Relaxed point defects in Zr2TiO6 (P42/mnm)

Each is one defect in a periodic cell, named by the atoms that it adds and removes. Nearby atoms may have rearranged, and its site needn't be the most stable one. Unless it was free, the lattice is the bulk crystal's, which may come from another functional.

In in place of one Ti atom (InO48Ti7Zr16, charge -1), loosely relaxed in r2SCAN:
72
Lattice="-9.5525 0 0 0 -9.5525 0 -4.7763 -4.7763 9.4725" pbc="T T T"
Ti -4.776 -9.551 0
In 0.001 -9.551 0
O -3.35 -8.16 -0.001
O -8.056 -8.054 0.001
O -1.39 -6.201 0.001
Ti -4.776 -4.774 0.001
Ti 0 -4.775 0
O -3.386 -3.384 0.001
O -6.202 -1.388 0.001
O -5.667 -8.626 1.496
O -8.629 -5.664 1.497
O -3.869 -5.683 1.49
O -5.683 -3.87 1.495
O -0.924 -3.883 1.496
O -3.885 -0.921 1.497
Zr -2.385 -7.167 1.593
Zr -7.147 -7.142 1.587
Zr -7.166 -2.386 1.591
Zr -2.404 -2.4 1.587
O -8.596 -0.957 1.647
O -0.956 -8.596 1.652
Zr -4.772 -4.777 3.134
O -11.04 -11.044 3.244
Zr -9.548 -9.551 3.193
Zr -4.78 -9.547 3.151
O -8.059 -8.062 3.242
Zr -9.555 -4.771 3.151
O -6.241 -11.035 3.253
O -3.316 -8.062 3.253
O -11.041 -6.235 3.253
O -6.243 -6.247 3.262
O -8.067 -3.311 3.254
O -3.303 -3.307 3.26
Ti -7.164 -11.939 4.736
Ti -2.387 -11.938 4.736
O -3.799 -10.527 4.731
O -5.752 -8.574 4.741
Ti -7.163 -7.162 4.738
Ti -2.389 -7.162 4.736
O -8.576 -5.752 4.731
O -3.79 -5.759 4.712
O -10.529 -3.798 4.741
O -5.76 -3.79 4.706
O -8.566 -10.536 4.767
O -10.537 -8.566 4.761
O -11.025 -11.019 6.212
O -6.26 -11.015 6.219
O -8.085 -8.078 6.211
O -3.287 -8.09 6.219
O -11.012 -6.264 6.219
O -6.269 -6.263 6.229
O -8.088 -3.29 6.219
O -3.289 -3.281 6.229
Zr -4.772 -9.554 6.321
Zr -9.557 -9.547 6.337
Zr -9.548 -4.777 6.321
Zr -4.779 -4.771 6.281
O -5.734 -13.369 7.826
O -13.372 -5.73 7.82
Zr -11.922 -11.925 7.886
Zr -7.163 -11.939 7.881
Zr -11.943 -7.159 7.879
Zr -7.18 -7.182 7.886
O -10.443 -13.405 7.976
O -8.646 -10.456 7.977
O -13.404 -10.442 7.977
O -5.7 -8.662 7.975
O -10.459 -8.642 7.983
O -8.662 -5.7 7.977
O -10.943 -10.941 9.471
O -12.938 -8.125 9.471
O -6.272 -6.271 9.471

In in place of one Ti atom (InO48Ti7Zr16, charge +1), loosely relaxed in r2SCAN:
72
Lattice="-9.5525 0 0 0 -9.5525 0 -4.7763 -4.7763 9.4725" pbc="T T T"
O -6.255 -6.251 0.003
Ti -4.819 -4.773 0.036
O -3.427 -3.436 0.02
O -6.164 -1.398 0.031
In -0.333 -9.488 0.098
O -3.304 -8.179 0.062
O -5.695 -8.65 1.484
O -8.628 -5.792 1.467
O -3.957 -5.679 1.505
O -5.775 -3.889 1.481
O -0.905 -3.939 1.501
O -3.838 -0.929 1.493
Zr -2.427 -7.074 1.629
Zr -2.385 -2.447 1.6
Zr -7.247 -2.318 1.594
O -8.658 -0.872 1.604
O -0.91 -8.425 1.737
Zr -7.01 -7.087 1.744
Zr -4.731 -9.591 3.145
Zr -9.5 -4.82 3.141
Zr -4.807 -4.679 3.137
O -11.023 -11.04 3.199
O -6.246 -11.031 3.244
Zr -9.565 -9.514 3.222
O -8.086 -3.294 3.249
O -3.304 -3.305 3.248
O -8.014 -8.07 3.273
O -3.34 -8.028 3.267
O -11.084 -6.187 3.31
O -6.211 -6.238 3.296
Ti -7.212 -11.868 4.745
O -3.761 -10.506 4.738
O -5.741 -8.597 4.747
O -8.52 -5.771 4.738
O -3.839 -5.713 4.721
O -10.502 -3.812 4.72
O -5.774 -3.768 4.733
Ti -11.89 -2.447 4.707
O -8.58 -10.501 4.776
O -10.592 -8.569 4.794
Ti -7.125 -7.231 4.807
Ti -2.456 -7.104 4.757
O -3.285 -3.266 6.149
O -10.998 -11.051 6.185
O -6.277 -11.006 6.235
O -8.089 -8.1 6.212
O -11.011 -6.249 6.228
O -8.091 -3.268 6.19
Zr -4.737 -9.578 6.323
Zr -9.587 -9.526 6.334
O -3.392 -7.953 6.318
O -6.197 -6.319 6.294
Zr -9.499 -4.809 6.311
Zr -4.844 -4.695 6.25
O -5.835 -13.422 7.824
Zr -11.827 -11.913 7.797
Zr -7.231 -11.914 7.887
Zr -7.2 -7.261 7.897
Zr -11.859 -7.152 7.915
O -10.31 -13.358 7.958
O -13.388 -10.524 7.992
O -8.737 -10.481 7.992
O -5.715 -8.731 7.988
O -10.503 -8.642 7.985
O -8.641 -5.738 7.98
O -13.068 -5.262 7.983
O -12.798 -13.572 8.777
O -12.977 -8.071 9.434
O -6.197 -10.977 9.459
Ti -4.778 -9.585 9.457
O -6.26 -6.372 9.452
Ti -9.516 -4.776 9.462

La in place of one Zr atom (LaO48Ti8Zr15, charge +1), loosely relaxed in r2SCAN:
72
Lattice="-9.5525 0 0 0 -9.5525 0 -4.7763 -4.7763 9.4725" pbc="T T T"
O -1.415 -6.209 0.046
Ti -4.696 -4.726 0.017
Ti -4.848 -0.049 0.034
O -3.375 -3.332 0.144
O -6.175 -1.453 0.084
O -8.097 -8.047 0.221
O -8.665 -1.099 1.213
O -0.974 -8.751 1.397
O -3.878 -5.765 1.441
O -0.92 -3.769 1.383
O -5.743 -8.593 1.511
Zr -7.001 -6.809 1.508
O -8.617 -5.509 1.489
O -5.754 -4.04 1.547
O -3.873 -0.857 1.517
Zr -2.416 -7.302 1.571
Zr -7.231 -2.584 1.553
Zr -2.285 -2.184 1.606
Zr -4.859 -9.552 3.121
Zr -9.793 -4.644 3.06
O -6.477 -10.929 3.19
La -9.089 -9.513 3.155
O -11.095 -6.249 3.199
Zr -4.561 -4.816 3.172
O -3.15 -3.32 3.18
O -10.931 -11.062 3.301
O -3.36 -8.087 3.26
O -6.047 -6.374 3.292
O -8.18 -3.286 3.279
O -8.407 -7.237 3.565
O -8.502 -5.957 4.311
O -3.801 -10.552 4.645
O -5.713 -3.808 4.601
Ti -11.89 -11.851 4.739
Ti -11.903 -7.256 4.736
O -10.6 -8.582 4.823
O -5.797 -8.645 4.779
O -3.794 -5.754 4.827
O -10.492 -3.818 4.812
Ti -7.172 -2.437 4.753
Ti -6.863 -7.128 4.874
O -8.515 -10.679 5.086
O -6.158 -11.143 6.208
O -8.078 -8.029 6.156
O -10.965 -6.293 6.185
O -7.96 -3.51 6.245
O -3.328 -3.252 6.167
O -11.099 -11.023 6.305
Zr -4.699 -9.651 6.33
O -3.315 -8.093 6.26
O -6.303 -6.176 6.338
Zr -4.808 -4.676 6.29
Zr -9.645 -9.548 6.384
Zr -9.599 -4.773 6.399
Zr -12.09 -12.086 7.916
Zr -7.161 -11.933 7.873
O -5.748 -8.718 7.913
Zr -7.294 -7.292 7.915
Zr -11.951 -7.096 7.868
O -13.316 -5.546 7.899
O -10.525 -13.489 7.953
O -5.596 -13.312 7.982
O -13.472 -10.534 7.996
O -8.569 -10.382 8.004
O -10.375 -8.542 8.036
O -8.734 -5.757 8.025
O -10.954 -10.94 9.305
O -12.916 -8.183 9.329
O -6.221 -6.18 9.318
O -8.183 -12.94 9.397
Ti -4.832 -9.58 9.424
Ti -4.817 -4.818 9.44

La in place of one Zr atom (LaO96Ti16Zr31, charge -1), relaxed in r2SCAN:
144
Lattice="0 9.5525 -9.4725 9.5525 0 -9.4725 -9.5525 0 -9.4725" pbc="T T T"
La 0.264 9.278 -25.262
O -1.638 8.021 -25.172
O -0.981 5.777 -23.641
O 1.098 8.461 -23.266
O 1.577 6.136 -22.156
O 3.419 7.971 -22.152
O -1.522 8.107 -22.184
Zr 0.01 4.767 -22.099
Zr 4.784 9.54 -22.099
O -0.899 5.711 -20.455
Zr -2.394 7.174 -20.535
Zr 2.368 7.178 -20.519
O 0.891 3.864 -20.429
O 3.852 5.693 -20.42
O -3.859 8.668 -20.435
O 0.898 8.651 -20.379
O 5.693 8.667 -20.429
O 1.415 1.452 -18.963
O -1.413 3.379 -18.961
Ti 4.76 4.791 -18.965
O -6.128 8.105 -18.974
O 8.102 8.135 -18.951
Ti -0.018 4.784 -18.95
O -3.374 6.192 -18.949
O 1.406 6.189 -18.938
O 3.363 8.146 -18.945
O -1.428 8.156 -18.929
Ti -4.79 9.551 -18.946
O -8.533 8.543 -17.803
O -0.891 0.895 -17.582
O -3.83 3.833 -17.486
O 0.899 3.898 -17.451
O -0.929 5.697 -17.458
O 3.864 5.693 -17.45
O 5.648 8.649 -17.451
Zr -2.323 2.328 -17.362
Zr 2.391 2.447 -17.38
O -5.648 5.65 -17.429
Zr -7.087 7.095 -17.39
Zr -2.412 7.181 -17.363
Zr 2.391 7.166 -17.36
Zr 7.094 7.15 -17.38
O -3.903 8.648 -17.425
O 0.907 8.648 -17.445
Zr -4.677 4.674 -15.793
Zr -0.028 4.804 -15.793
Zr 4.783 4.764 -15.802
Zr -0.001 9.551 -15.794
O -3.293 1.477 -15.707
O 1.529 1.629 -15.697
O -6.24 3.286 -15.711
O -1.477 3.295 -15.705
O 3.339 3.31 -15.701
O -3.288 6.24 -15.709
O 6.238 6.209 -15.697
O 1.467 6.266 -15.708
O -8.183 6.402 -15.715
O -1.484 8.073 -15.709
O 3.287 8.086 -15.705
O -6.395 8.18 -15.712
O -5.743 5.742 -14.295
O -3.823 8.582 -14.259
O -5.767 0.993 -14.2
O 3.775 0.98 -14.168
Ti -2.324 2.324 -14.191
Ti -7.174 2.41 -14.219
Ti 2.368 2.43 -14.214
Ti 7.141 2.412 -14.21
O -3.801 3.803 -14.158
O 0.976 3.842 -14.211
O 5.748 3.803 -14.182
O -0.993 5.766 -14.2
O 3.788 5.763 -14.227
Ti -7.128 7.129 -14.158
Ti -2.41 7.174 -14.219
Ti 2.387 7.164 -14.213
Ti 7.119 7.183 -14.215
O 0.975 8.578 -14.217
O 5.709 8.576 -14.21
O -1.015 1.015 -14.089
O -3.319 1.486 -12.691
O 1.444 1.525 -12.707
O 6.256 1.475 -12.725
O -6.281 3.326 -12.73
O -1.487 3.317 -12.688
O 3.284 3.328 -12.692
O 8.077 3.295 -12.723
O 1.486 6.246 -12.724
O -3.325 6.284 -12.726
O 6.223 6.269 -12.689
O -1.511 8.098 -12.741
O 3.304 8.065 -12.722
Zr -4.782 0.008 -12.619
Zr -4.814 4.818 -12.642
Zr -0.01 4.779 -12.62
Zr 4.746 4.806 -12.621
Zr -0.047 0.049 -12.538
Zr -7.179 2.391 -11.067
Zr 2.383 2.398 -11.061
Zr 7.156 2.392 -11.064
Zr -2.382 7.187 -11.066
Zr 2.365 7.181 -11.071
O 0.906 8.64 -11.072
O -5.708 0.907 -10.968
O 3.844 0.9 -10.982
O 8.624 0.922 -11.029
Zr -2.426 2.421 -11.048
O -3.889 3.884 -10.989
O 0.888 3.864 -10.962
O 5.681 3.869 -10.98
O -0.903 5.711 -10.968
O 3.862 5.686 -10.953
O -0.939 0.935 -10.891
Ti 4.768 0.018 -9.477
O -3.388 1.423 -9.46
O 1.396 1.428 -9.461
O 6.173 1.413 -9.482
O -6.187 3.388 -9.5
O -1.423 3.388 -9.465
O 3.362 3.373 -9.471
Ti 0.002 4.791 -9.472
Ti 4.793 4.76 -9.483
O 1.446 6.13 -9.493
O -3.391 6.187 -9.51
Ti -0.011 0.011 -9.44
O -5.718 0.92 -7.999
O -0.922 0.924 -7.955
O 3.852 0.925 -7.985
O -3.872 3.876 -7.998
O 0.902 3.9 -7.952
O -0.926 5.713 -7.998
Zr -2.396 2.402 -7.888
Zr 2.368 2.408 -7.89
Zr -4.825 0.049 -6.319
Zr 4.751 0.03 -6.321
Zr -0.045 4.827 -6.318
O -3.34 1.515 -6.235
O 1.477 1.483 -6.235
O -1.513 3.341 -6.233
O -0.998 0.997 -4.781
O 0.971 3.824 -4.786
O 1.456 1.513 -3.266
Zr -0.023 0.026 -3.183
Ti -0.004 0.007 -0.045

Fe in place of one Zr atom (FeO48Ti8Zr15, charge -2, atomic moments summing to 3.9 μB), loosely relaxed in r2SCAN:
72
Lattice="-9.5525 0 0 0 -9.5525 0 -4.7763 -4.7763 9.4725" pbc="T T T"
O -3.386 -8.142 0
O -6.196 -6.191 0.01
O -1.407 -6.164 0
O -8.142 -3.383 0.001
O -3.357 -3.352 0.009
O -6.166 -1.408 0
Ti -9.553 -9.554 0.103
O -5.702 -8.657 1.494
O -0.929 -8.621 1.452
O -8.659 -5.698 1.493
O -3.865 -5.686 1.473
O -5.686 -3.863 1.476
O -0.893 -3.849 1.494
O -8.62 -0.926 1.45
O -3.852 -0.89 1.493
Zr -7.199 -7.194 1.585
Zr -2.37 -7.18 1.594
Zr -7.18 -2.37 1.594
Zr -2.363 -2.358 1.582
Zr -4.778 -9.548 3.147
Zr -9.554 -4.772 3.147
O -6.23 -11.043 3.239
Fe -9.555 -9.549 3.169
O -3.321 -8.056 3.239
O -6.269 -6.268 3.226
O -11.046 -6.229 3.24
Zr -4.776 -4.774 3.158
O -8.059 -3.32 3.238
O -3.283 -3.283 3.226
O -11.015 -11.011 3.26
O -8.092 -8.09 3.26
Ti -11.901 -11.897 4.681
Ti -7.203 -11.899 4.738
O -3.794 -10.512 4.733
O -5.76 -8.587 4.736
Ti -11.902 -7.2 4.742
Ti -7.203 -7.199 4.684
O -8.591 -5.757 4.733
O -3.817 -5.734 4.725
O -10.516 -3.789 4.735
O -5.736 -3.815 4.727
O -8.518 -10.589 4.759
O -10.592 -8.513 4.765
O -11.03 -11.027 6.215
O -6.236 -11.037 6.245
Zr -9.551 -9.552 6.22
O -8.076 -8.074 6.214
O -3.322 -8.059 6.244
O -6.264 -6.26 6.236
O -11.043 -6.228 6.245
O -8.065 -3.314 6.244
O -3.291 -3.288 6.238
Zr -4.776 -9.55 6.323
Zr -9.552 -4.773 6.323
Zr -4.777 -4.774 6.331
Zr -11.946 -11.944 7.87
Zr -7.155 -11.948 7.899
O -8.646 -10.457 7.947
O -10.46 -8.644 7.945
Zr -11.949 -7.154 7.897
Zr -7.164 -7.162 7.872
O -10.459 -13.413 7.978
O -5.699 -13.404 7.971
O -13.416 -10.455 7.975
O -5.689 -8.643 7.978
O -13.408 -5.696 7.972
O -8.647 -5.685 7.975
Ti -9.559 -9.556 9.447
Ti -9.552 -14.326 9.469
O -12.915 -12.911 9.455
Ti -4.777 -9.551 9.469
O -6.191 -6.188 9.456

Fe in place of one Zr atom (FeO48Ti8Zr15, atomic moments summing to 3.9 μB), loosely relaxed in r2SCAN:
72
Lattice="-9.5525 0 0 0 -9.5525 0 -4.7763 -4.7763 9.4725" pbc="T T T"
Ti -4.775 -9.549 0.004
O -8.158 -8.153 0.005
O -3.344 -8.146 0.009
O -6.186 -6.177 -0.001
O -1.402 -6.205 0.002
Ti -9.55 -4.772 0.003
O -8.148 -3.343 0.018
O -6.205 -1.401 0.011
O -1.397 -1.392 0.011
Ti -0.034 -9.532 0.065
O -5.69 -8.644 1.492
O -8.653 -5.682 1.488
O -3.852 -5.694 1.477
O -5.686 -3.862 1.49
O -0.908 -3.863 1.491
O -3.872 -0.899 1.487
Zr -7.197 -7.186 1.59
Zr -2.36 -7.18 1.598
Zr -7.182 -2.358 1.607
Zr -2.382 -2.371 1.588
O -0.858 -8.687 1.668
O -8.686 -0.859 1.693
Zr -4.747 -4.804 3.108
Fe -9.543 -9.555 3.167
Zr -4.78 -9.54 3.157
O -3.32 -8.048 3.239
O -11.051 -6.227 3.242
O -6.252 -6.246 3.237
Zr -9.558 -4.765 3.158
O -8.043 -3.326 3.25
O -3.306 -3.3 3.239
O -6.222 -11.056 3.253
O -11.057 -11.03 3.251
O -8.076 -8.05 3.256
O -8.667 -10.436 4.516
O -10.482 -8.62 4.557
Ti -2.361 -11.892 4.681
O -3.808 -10.526 4.739
O -5.748 -8.567 4.739
Ti -7.201 -7.178 4.688
Ti -2.402 -7.146 4.709
O -3.787 -5.764 4.746
O -8.575 -5.74 4.74
O -10.535 -3.8 4.739
O -5.747 -3.804 4.75
Ti -7.064 -2.486 4.712
O -11.025 -11.023 6.22
O -6.291 -11.009 6.205
Zr -9.553 -9.551 6.203
O -8.081 -8.08 6.221
O -3.26 -8.095 6.21
O -11.008 -6.289 6.214
O -6.252 -6.238 6.246
O -8.095 -3.258 6.202
Zr -4.783 -9.544 6.31
Zr -9.562 -4.768 6.311
O -3.315 -3.301 6.25
Zr -4.742 -4.808 6.371
Zr -11.95 -11.942 7.862
Zr -7.187 -11.919 7.879
O -8.653 -10.454 7.924
O -10.459 -8.649 7.93
Zr -11.93 -7.177 7.888
Zr -7.172 -7.164 7.863
O -10.46 -13.413 7.981
O -5.687 -13.423 8.03
O -13.421 -10.449 7.978
O -5.684 -8.637 7.981
O -13.418 -5.692 8.028
O -8.647 -5.674 7.978
Ti -9.578 -9.548 9.428
O -8.147 -8.137 9.466

Fe in place of one Zr atom (FeO48Ti8Zr15, charge +2, atomic moments summing to 3.7 μB), loosely relaxed in r2SCAN:
72
Lattice="-9.5525 0 0 0 -9.5525 0 -4.7763 -4.7763 9.4725" pbc="T T T"
O -3.358 -8.144 0.001
O -6.194 -6.194 0.003
O -1.41 -6.201 0.013
O -8.149 -3.351 0.004
O -3.359 -3.359 0.03
O -6.207 -1.406 0.016
Ti -9.547 -9.531 0.081
O -5.704 -8.654 1.49
O -8.656 -5.701 1.488
O -3.872 -5.692 1.488
O -5.694 -3.871 1.495
O -0.894 -3.846 1.488
O -3.849 -0.891 1.486
Zr -7.179 -7.175 1.572
Zr -2.374 -7.203 1.6
Zr -7.204 -2.373 1.599
Zr -2.322 -2.319 1.597
O -0.871 -8.703 1.668
O -8.706 -0.869 1.679
Zr -4.784 -9.556 3.143
Zr -9.563 -4.779 3.141
Zr -4.761 -4.762 3.105
O -6.232 -11.063 3.247
Fe -9.527 -9.533 3.196
O -8.221 -8.222 3.183
O -6.287 -6.29 3.241
O -11.069 -6.226 3.245
O -3.262 -3.264 3.233
O -10.928 -10.93 3.253
O -3.333 -8.049 3.252
O -8.055 -3.327 3.255
O -8.66 -10.427 4.501
O -10.434 -8.655 4.498
Ti -11.92 -11.92 4.735
O -3.784 -10.531 4.722
O -5.78 -8.57 4.725
Ti -2.49 -7.065 4.708
O -8.574 -5.781 4.714
O -10.534 -3.785 4.733
O -5.747 -3.81 4.746
Ti -7.067 -2.488 4.707
Ti -7.118 -7.116 4.804
O -3.813 -5.743 4.75
O -11.012 -11.008 6.212
O -6.296 -11.01 6.191
O -8.08 -8.077 6.211
O -3.259 -8.101 6.194
O -11.007 -6.3 6.19
O -6.256 -6.247 6.231
O -8.1 -3.262 6.194
O -3.296 -3.286 6.222
Zr -4.774 -9.56 6.31
Zr -9.562 -9.527 6.278
Zr -9.553 -4.78 6.312
Zr -4.753 -4.744 6.405
Zr -11.921 -11.923 7.883
Zr -7.19 -11.922 7.878
O -8.651 -10.437 7.934
O -10.448 -8.641 7.945
Zr -11.935 -7.176 7.883
Zr -7.193 -7.195 7.919
O -10.467 -13.426 7.969
O -5.687 -13.406 8.025
O -13.424 -10.463 7.97
O -5.688 -8.648 7.97
O -13.412 -5.68 8.012
O -8.651 -5.692 7.971
O -12.936 -12.936 9.47
Ti -4.789 -9.561 9.468
Ti -9.541 -9.543 9.466
O -6.166 -6.168 9.454
Ti -9.561 -4.785 9.467

Fe in place of one Zr atom (FeO48Ti8Zr15, charge -4, atomic moments summing to 3.9 μB), loosely relaxed in r2SCAN:
72
Lattice="-9.5525 0 0 0 -9.5525 0 -4.7763 -4.7763 9.4725" pbc="T T T"
O -6.219 -6.219 0.014
O -1.433 -6.183 -0.001
O -3.332 -3.327 0.013
Ti -9.551 -9.552 0.103
O -8.631 -0.922 1.449
O -5.715 -8.653 1.525
O -0.924 -8.627 1.452
O -8.662 -5.704 1.511
O -3.864 -5.692 1.503
O -5.694 -3.862 1.506
O -0.893 -3.839 1.52
O -3.845 -0.883 1.514
Zr -7.202 -7.201 1.591
Zr -2.37 -7.18 1.589
Zr -7.179 -2.371 1.587
Zr -2.348 -2.343 1.588
O -6.232 -11.043 3.233
Fe -9.553 -9.55 3.185
Zr -4.778 -9.549 3.152
O -3.32 -8.057 3.241
O -6.27 -6.262 3.224
O -11.042 -6.233 3.24
Zr -9.555 -4.771 3.151
Zr -4.771 -4.771 3.154
O -8.063 -3.317 3.237
O -3.297 -3.287 3.203
O -11.006 -11.004 3.251
O -8.105 -8.093 3.257
Ti -11.906 -11.903 4.688
Ti -7.2 -11.908 4.737
O -3.813 -10.504 4.735
O -5.762 -8.589 4.733
Ti -11.91 -7.198 4.74
Ti -7.2 -7.198 4.688
O -8.588 -5.754 4.733
O -3.808 -5.74 4.732
O -10.503 -3.803 4.734
O -5.738 -3.814 4.735
O -8.525 -10.578 4.767
O -10.588 -8.516 4.767
O -11.021 -11.025 6.239
O -6.232 -11.039 6.241
Zr -9.554 -9.558 6.225
O -8.073 -8.075 6.221
O -3.323 -8.055 6.236
O -6.257 -6.261 6.226
O -11.046 -6.229 6.236
O -8.064 -3.314 6.239
O -3.296 -3.292 6.236
Zr -4.778 -9.553 6.319
Zr -9.552 -4.775 6.315
Zr -4.776 -4.774 6.34
Zr -11.938 -11.935 7.876
Zr -7.162 -11.94 7.899
O -13.414 -10.464 7.944
O -8.64 -10.454 7.925
O -10.459 -8.639 7.925
Zr -11.944 -7.158 7.901
Zr -7.169 -7.163 7.876
O -8.637 -5.69 7.942
O -10.464 -13.418 7.952
O -5.695 -13.409 7.966
O -5.69 -8.64 7.957
O -13.411 -5.692 7.968
O -6.185 -6.18 9.445
Ti -9.552 -14.323 9.47
O -12.92 -12.916 9.452
O -8.141 -12.889 9.47
Ti -9.554 -9.55 9.452
Ti -4.777 -9.549 9.47
O -12.896 -8.144 9.468
O -10.965 -6.211 9.472

Fe in place of one Zr atom (FeO48Ti8Zr15, charge -3, atomic moments summing to 3 μB), loosely relaxed in r2SCAN:
72
Lattice="-9.5525 0 0 0 -9.5525 0 -4.7763 -4.7763 9.4725" pbc="T T T"
O -6.196 -6.191 0.012
O -3.358 -3.353 0.011
Ti -9.553 -9.551 0.107
O -8.625 -0.919 1.447
O -5.708 -8.649 1.519
O -0.917 -8.623 1.459
O -8.658 -5.7 1.509
O -3.866 -5.683 1.479
O -5.683 -3.865 1.476
O -0.902 -3.843 1.52
O -3.849 -0.892 1.51
Zr -7.204 -7.203 1.593
Zr -2.368 -7.183 1.595
Zr -7.185 -2.365 1.586
Zr -2.351 -2.351 1.593
Zr -4.777 -9.549 3.149
Zr -9.553 -4.773 3.149
O -6.228 -11.047 3.241
Fe -9.552 -9.556 3.182
O -3.322 -8.059 3.241
O -6.269 -6.261 3.22
O -11.043 -6.23 3.243
Zr -4.78 -4.772 3.159
O -8.055 -3.323 3.239
O -3.29 -3.283 3.222
O -11.01 -11.01 3.258
O -8.099 -8.091 3.256
Ti -11.904 -11.9 4.685
Ti -7.202 -11.9 4.739
O -3.792 -10.514 4.738
O -5.763 -8.584 4.729
Ti -11.903 -7.199 4.738
Ti -7.203 -7.198 4.684
O -8.589 -5.758 4.738
O -3.819 -5.733 4.721
O -10.519 -3.789 4.729
O -5.735 -3.816 4.733
O -8.524 -10.587 4.769
O -10.592 -8.523 4.772
O -11.027 -11.031 6.222
O -6.238 -11.035 6.235
Zr -9.55 -9.551 6.222
O -8.072 -8.075 6.221
O -3.325 -8.053 6.237
O -6.26 -6.262 6.23
O -11.048 -6.227 6.237
O -8.067 -3.314 6.235
O -3.289 -3.29 6.23
Zr -4.778 -9.547 6.319
Zr -9.554 -4.772 6.32
Zr -4.772 -4.779 6.339
Zr -7.152 -11.951 7.896
Zr -11.949 -11.941 7.87
O -13.41 -10.463 7.945
O -8.652 -10.451 7.947
O -10.457 -8.646 7.948
Zr -11.95 -7.152 7.902
Zr -7.163 -7.154 7.872
O -8.639 -5.692 7.946
O -10.462 -13.41 7.959
O -5.695 -13.409 7.965
O -5.692 -8.64 7.958
O -13.412 -5.689 7.973
Ti -9.555 -9.553 9.45
Ti -9.552 -14.325 9.47
O -12.917 -12.913 9.452
O -8.14 -12.894 9.47
O -6.209 -10.962 9.47
Ti -4.78 -9.551 9.469
O -12.896 -8.14 9.471
O -10.96 -6.206 9.471
O -6.189 -6.186 9.455

Fe in place of one Zr atom (FeO48Ti8Zr15, charge +1, atomic moments summing to 2.9 μB), loosely relaxed in r2SCAN:
72
Lattice="-9.5525 0 0 0 -9.5525 0 -4.7763 -4.7763 9.4725" pbc="T T T"
Ti -4.77 -9.549 -0.001
O -3.352 -8.138 0.004
O -6.191 -6.192 0.012
O -1.411 -6.198 0.003
Ti -9.551 -4.777 -0.001
Ti -4.787 -4.788 -0.001
O -3.353 -3.354 0.013
O -8.149 -3.342 0.011
O -6.208 -1.4 0.01
Ti -9.582 -9.531 0.088
O -5.697 -8.653 1.484
O -8.658 -5.698 1.485
O -3.865 -5.686 1.484
O -5.688 -3.863 1.496
O -0.896 -3.853 1.485
O -3.853 -0.891 1.486
Zr -7.224 -7.22 1.593
Zr -2.351 -7.197 1.6
Zr -7.202 -2.346 1.6
Zr -2.343 -2.34 1.591
O -8.698 -10.407 1.7
O -0.861 -8.691 1.66
Zr -4.782 -9.544 3.147
Zr -9.556 -4.767 3.147
Zr -4.772 -4.779 3.106
O -6.224 -11.058 3.248
O -10.934 -10.94 3.227
Fe -9.533 -9.563 3.223
O -8.17 -8.176 3.218
O -3.332 -8.037 3.243
O -6.282 -6.291 3.235
O -11.065 -6.218 3.244
O -8.044 -3.326 3.247
O -3.263 -3.272 3.237
O -8.666 -10.436 4.515
O -10.44 -8.663 4.503
Ti -11.921 -11.921 4.735
O -3.782 -10.527 4.719
O -5.762 -8.574 4.737
Ti -2.482 -7.069 4.704
O -8.574 -5.768 4.719
O -10.528 -3.788 4.738
O -5.745 -3.807 4.739
Ti -7.067 -2.484 4.705
Ti -7.165 -7.165 4.752
O -3.807 -5.745 4.753
O -11.02 -11.015 6.219
O -6.283 -11.017 6.195
O -8.087 -8.083 6.218
O -3.247 -8.102 6.195
O -11.001 -6.302 6.196
O -6.263 -6.247 6.219
O -8.087 -3.265 6.194
O -3.302 -3.286 6.222
Zr -4.767 -9.559 6.309
Zr -9.591 -9.511 6.266
Zr -9.545 -4.782 6.308
Zr -4.776 -4.766 6.402
Zr -11.922 -11.932 7.889
Zr -7.197 -11.905 7.875
O -8.662 -10.441 7.926
O -10.46 -8.643 7.948
Zr -11.937 -7.164 7.888
Zr -7.181 -7.191 7.893
O -10.458 -13.421 7.966
O -5.694 -13.411 8.031
O -13.416 -10.461 7.975
O -5.679 -8.643 7.966
O -13.42 -5.685 8.006
O -8.641 -5.684 7.975
O -12.935 -12.942 9.461
O -6.163 -6.17 9.462
